Relaxed surfaces of AlZnAsS (R3m)

Miller indices refer to the conventional cell with roughly a = 3.9 Å, c = 18.8 Å. A slab's termination, or an adsorbate's site, needn't be the most stable one. Unless it was free, the lattice is the bulk crystal's, which may come from another functional.

A (11-20) slab (7 Al, 7 As, 7 S and 7 Zn atoms), relaxed in r2SCAN+rVV10:
28
Lattice="6.7289 0 0 -2.2831 6.3934 0 0 0 25.6986" pbc="T T F"
As 4.536 3.897 6.622
S 2.12 0.798 7.036
Al -2.093 6.137 7.391
Zn 2.475 3.065 7.493
Al 5.501 3.267 8.773
As 5.47 0.843 8.921
Zn 0.937 6.384 8.945
S 0.956 4.005 9
As 4.396 4.007 10.837
Al 6.637 0.032 10.896
S 2.079 0.806 10.915
Zn 2.115 3.208 10.94
Zn 3.215 0.014 12.849
As 5.482 0.825 12.849
Al 5.51 3.237 12.849
S 0.955 4.008 12.849
Al 6.637 0.032 14.802
S 2.079 0.806 14.784
Zn 2.115 3.208 14.759
As 4.396 4.007 14.862
S 0.956 4.005 16.699
As 5.47 0.843 16.778
Zn 0.937 6.384 16.753
Al 5.501 3.267 16.926
Zn 2.475 3.065 18.206
Al -2.093 6.137 18.308
S 2.12 0.798 18.663
As 4.536 3.897 19.077

A (01-18) slab (7 Al, 7 As, 7 S and 7 Zn atoms), relaxed in r2SCAN+rVV10 with the first 12 atoms held:
28
Lattice="3.9195 0 0 0 11.0495 0 0 0 25.6798" pbc="T T F"
As 0 1.302 10.905
Al 1.96 2.696 10.923
S 0 6.798 10.863
Zn 1.96 8.189 10.878
S 1.96 4.017 12.81
Zn 0 5.408 12.824
As 1.96 9.57 12.851
Al 0 10.965 12.87
S 0 1.236 14.757
Zn 1.96 2.627 14.771
As 0 6.79 14.798
Al 1.96 8.184 14.816
As 0 6.796 6.774
S 0 1.116 6.899
Zn 1.96 2.206 7.429
Al 1.96 7.935 7.469
As 1.96 4.092 8.932
Al 0 5.509 8.886
Zn 0 11.011 8.883
S 1.96 9.599 8.968
S 1.96 9.589 16.641
As 1.96 3.975 16.808
Al 0 5.389 16.802
Zn 0 11.012 16.82
Zn 1.96 7.845 18.111
Al 1.96 2.126 18.364
S 0 6.788 18.649
As 0 0.942 19.032
